Relaxed structures: P-4m2 Ga2AsP(112) [zincblende (110)] on I-42d CuGaSe2(110)

2 cells of Ga2AsP(112) on 2 of CuGaSe2(110), with [11-1] along [1-10]; the film is strained by +0.9% and −0.2% in the plane and +0.0% along its normal. The learned potential PET-MAD placed the film on the substrate, for up to three pairs of terminations. DFT then relaxed up to 6 Å on each side of the interface, with the rest of the substrate held and the rest of the film rigid, and the same atoms of each slab alone.

The interface (24 As, 24 Cu, 72 Ga, 24 P and 48 Se atoms), relaxed in r2SCAN+rVV10:
192
Lattice="4.6083 6.4309 0 -8.9742 6.4309 0 0 0 60.48" pbc="T T F"
Se -3.401 2.473 7.293
Se -5.584 8.904 7.293
Se -7.938 5.701 7.635
Se -1.146 5.7 7.635
Cu -1.494 3.41 8.238
Ga -5.898 6.819 8.213
Ga 0.893 6.819 8.213
Cu -3.676 9.841 8.238
Cu -6.474 9.459 9.435
Cu 0.317 9.459 9.435
Se 0.098 2.423 9.647
Se -4.485 5.522 9.643
Se 2.306 5.522 9.643
Ga -2.25 6.434 9.632
Ga 4.541 6.435 9.632
Se -2.085 8.853 9.647
Ga -1.067 3.226 11.603
Se -7.863 5.647 11.623
Se -1.071 5.647 11.623
Cu -5.586 6.423 11.588
Cu 1.205 6.423 11.588
Se -5.537 8.832 11.578
Se 1.254 8.832 11.578
Ga -3.25 9.657 11.603
Cu 0 0 13.581
Se 0.021 2.399 13.597
Ga -4.487 3.215 13.581
Ga 2.304 3.215 13.581
Se -4.448 5.639 13.566
Se 2.343 5.639 13.566
Cu -2.183 6.431 13.581
Se -2.161 8.83 13.597
Se -1.07 5.615 15.544
Se -3.253 12.045 15.544
Se -3.356 2.424 15.575
Cu -1.091 3.215 15.559
Ga -5.579 6.431 15.559
Ga 1.213 6.431 15.559
Se -5.539 8.855 15.575
Cu -3.274 9.646 15.559
Ga 0 0 17.537
Se 0.039 2.424 17.522
Cu -4.487 3.215 17.537
Cu 2.304 3.215 17.537
Ga -2.183 6.431 17.537
Se -2.144 8.855 17.522
Se -4.466 5.615 17.552
Se 2.326 5.615 17.552
Ga -1.091 3.215 19.515
Se -7.843 5.639 19.53
Se -1.052 5.639 19.53
Cu -5.579 6.431 19.515
Cu 1.213 6.431 19.515
Se -5.557 8.83 19.5
Se 1.234 8.83 19.5
Ga -3.274 9.646 19.515
Cu 0 0 21.493
Se 0.021 2.399 21.508
Ga -4.487 3.215 21.493
Ga 2.304 3.215 21.493
Se -4.448 5.639 21.478
Se 2.343 5.639 21.478
Cu -2.183 6.431 21.493
Se -2.161 8.83 21.508
Se -3.356 2.424 23.486
Cu -1.091 3.215 23.471
Se -1.07 5.615 23.456
Ga -5.579 6.431 23.471
Ga 1.213 6.431 23.471
Se -5.539 8.855 23.486
Cu -3.274 9.646 23.471
Se -3.253 12.045 23.456
Se 0.04 2.428 25.443
Cu 2.3 3.221 25.449
Ga -2.192 6.431 25.441
Ga 4.602 6.429 25.439
Se -2.138 8.858 25.435
Cu -4.483 3.218 25.451
Se -4.47 5.611 25.46
Se 2.323 5.612 25.459
Ga -1.118 3.246 27.411
Se -7.844 5.646 27.425
Se -1.056 5.658 27.432
Cu -5.585 6.43 27.419
Cu 1.207 6.422 27.418
Se -5.565 8.824 27.411
Se 1.225 8.82 27.413
Ga -3.297 9.657 27.408
Se 0.087 2.368 29.378
Ga -4.403 3.27 29.446
Se 2.328 5.614 29.365
Se -4.417 5.668 29.354
Se -2.112 8.774 29.382
Cu -4.39 12.82 29.401
Cu -2.108 6.322 29.513
Ga -6.546 9.643 29.482
P -1.043 5.587 31.31
As -7.821 5.656 31.267
Ga -5.523 6.348 31.439
Ga 1.166 6.316 31.412
P -5.466 8.749 31.372
As 1.345 8.767 31.362
Ga -3.274 9.695 31.438
Ga -0.997 3.264 31.47
P 0.129 2.326 33.327
P -4.352 5.557 33.335
As 2.454 5.569 33.327
Ga -2.099 6.312 33.272
Ga -8.82 6.372 33.335
As -2.052 8.757 33.313
Ga -6.615 9.568 33.301
Ga -4.378 3.187 33.364
Ga -1.02 3.133 35.251
As -0.959 5.566 35.286
Ga -5.511 6.338 35.254
Ga 1.331 6.388 35.319
As -5.444 8.775 35.279
P 1.342 8.771 35.284
Ga -3.152 9.608 35.315
P -3.145 11.985 35.291
As 0.133 2.344 37.243
As -4.354 5.559 37.243
P 2.435 5.557 37.246
P -2.052 8.772 37.246
Ga 0.194 9.557 37.209
Ga -4.293 12.772 37.209
Ga -2.063 6.392 37.28
Ga -6.55 9.607 37.28
As -3.257 2.352 39.204
Ga -0.966 3.184 39.241
As -7.744 5.567 39.204
P -0.955 5.565 39.207
Ga 1.292 6.35 39.171
Ga -5.453 6.4 39.241
P -5.442 8.78 39.207
Ga -3.196 9.565 39.171
Ga -2.098 6.358 41.132
Ga -6.585 9.573 41.132
P 0.143 2.358 41.169
Ga -4.355 3.193 41.202
P -4.344 5.573 41.169
As 2.449 5.576 41.165
Ga -8.842 6.408 41.202
As -2.039 8.791 41.165
P -3.247 2.366 43.13
Ga -1.001 3.151 43.093
P -7.734 5.582 43.13
As -0.941 5.584 43.127
Ga -5.488 6.366 43.093
As -5.428 8.799 43.127
Ga 1.35 6.416 43.163
Ga -3.137 9.632 43.163
As 0.156 2.377 45.088
Ga -4.391 3.159 45.054
As -4.331 5.592 45.088
P 2.459 5.59 45.091
Ga -8.878 6.374 45.054
Ga -2.039 6.424 45.124
P -2.028 8.805 45.091
Ga -6.526 9.64 45.124
As -3.233 2.385 47.049
As -7.721 5.6 47.049
Ga 1.315 6.383 47.015
Ga -3.172 9.598 47.015
Ga -0.942 3.217 47.085
P -0.931 5.598 47.052
Ga -5.429 6.433 47.085
P -5.418 8.813 47.052
P 0.15 2.4 49.029
Ga -4.364 3.232 49.013
P -4.337 5.615 49.029
As 2.438 5.612 49.018
Ga -8.851 6.448 49.013
Ga -2.079 6.385 48.968
As -2.049 8.828 49.018
Ga -6.566 9.6 48.968
P -3.228 2.395 50.937
P -7.715 5.61 50.937
Ga -0.973 3.146 51.024
As -0.93 5.592 50.975
Ga -5.46 6.361 51.024
As -5.417 8.807 50.975
Ga 1.353 6.454 51.058
Ga -3.134 9.669 51.058
Ga -0.172 0.181 52.492
Ga -4.659 3.397 52.492
Ga 2.088 3.479 52.527
Ga -2.399 6.694 52.527
P 2.361 5.727 53.08
P -2.126 8.943 53.08
As -0.012 2.484 53.203
As -4.499 5.699 53.203

The strained slab of P-4m2 Ga2AsP(112) [zincblende (110)] alone (24 As, 48 Ga and 24 P atoms), relaxed in r2SCAN+rVV10:
96
Lattice="4.6083 6.4309 0 -8.9742 6.4309 0 0 0 35.84" pbc="T T F"
As -3.415 2.481 6.864
As -7.904 5.697 6.864
P -1.116 5.621 6.989
P -5.601 8.836 6.987
Ga 0.927 6.602 7.54
Ga -3.559 9.819 7.54
Ga -1.285 3.371 7.575
Ga -5.773 6.584 7.575
Ga -4.351 3.176 9.044
Ga -2.129 6.343 9.009
Ga -8.838 6.391 9.044
Ga -6.616 9.557 9.008
P 0.121 2.338 9.132
P -4.366 5.554 9.132
As 2.441 5.565 9.094
As -2.045 8.781 9.094
As -0.98 5.582 11.047
As -5.467 8.798 11.047
P 1.321 8.784 11.042
P -3.166 11.999 11.042
Ga -1.039 3.143 11.054
Ga -5.525 6.358 11.054
Ga 1.324 6.398 11.101
Ga -3.163 9.613 11.101
As 0.131 2.349 13.017
As -4.356 5.564 13.017
P 2.433 5.562 13.02
P -2.054 8.777 13.02
Ga 0.192 9.562 12.983
Ga -4.295 12.777 12.983
Ga -2.065 6.396 13.053
Ga -6.552 9.612 13.053
Ga 1.29 6.355 14.944
Ga -3.197 9.57 14.944
As -3.259 2.357 14.978
Ga -0.967 3.189 15.014
As -7.746 5.572 14.978
P -0.956 5.57 14.981
Ga -5.454 6.405 15.014
P -5.443 8.785 14.981
P 0.141 2.363 16.942
P -4.346 5.578 16.942
As 2.447 5.58 16.939
Ga -2.1 6.363 16.905
As -2.04 8.796 16.939
Ga -6.587 9.578 16.905
Ga -4.357 3.197 16.976
Ga -8.844 6.413 16.976
P -3.249 2.371 18.903
Ga -1.003 3.156 18.866
P -7.736 5.587 18.903
As -0.943 5.589 18.9
Ga -5.49 6.371 18.866
Ga 1.349 6.421 18.937
As -5.43 8.804 18.9
Ga -3.138 9.637 18.937
Ga -4.392 3.164 20.828
Ga -8.879 6.379 20.828
As 0.154 2.382 20.861
As -4.333 5.597 20.861
P 2.457 5.595 20.864
Ga -2.041 6.429 20.898
P -2.03 8.81 20.864
Ga -6.528 9.645 20.898
As -3.235 2.39 22.822
As -7.722 5.605 22.822
P -0.933 5.603 22.826
Ga 1.313 6.388 22.789
P -5.42 8.818 22.826
Ga -3.174 9.603 22.789
Ga -0.944 3.222 22.859
Ga -5.431 6.438 22.859
Ga -2.081 6.39 24.742
Ga -6.568 9.605 24.742
P 0.148 2.405 24.802
Ga -4.366 3.237 24.787
P -4.339 5.62 24.802
As 2.437 5.617 24.792
Ga -8.853 6.452 24.787
As -2.05 8.833 24.792
P -3.23 2.4 26.711
P -7.717 5.615 26.711
As -0.931 5.597 26.749
As -5.418 8.812 26.749
Ga -0.975 3.151 26.798
Ga -5.462 6.366 26.798
Ga 1.351 6.459 26.831
Ga -3.136 9.674 26.831
Ga -0.174 0.186 28.266
Ga -4.661 3.402 28.266
Ga 2.086 3.484 28.301
Ga -2.401 6.699 28.301
P 2.36 5.732 28.853
P -2.127 8.948 28.853
As -0.013 2.489 28.977
As -4.501 5.704 28.977
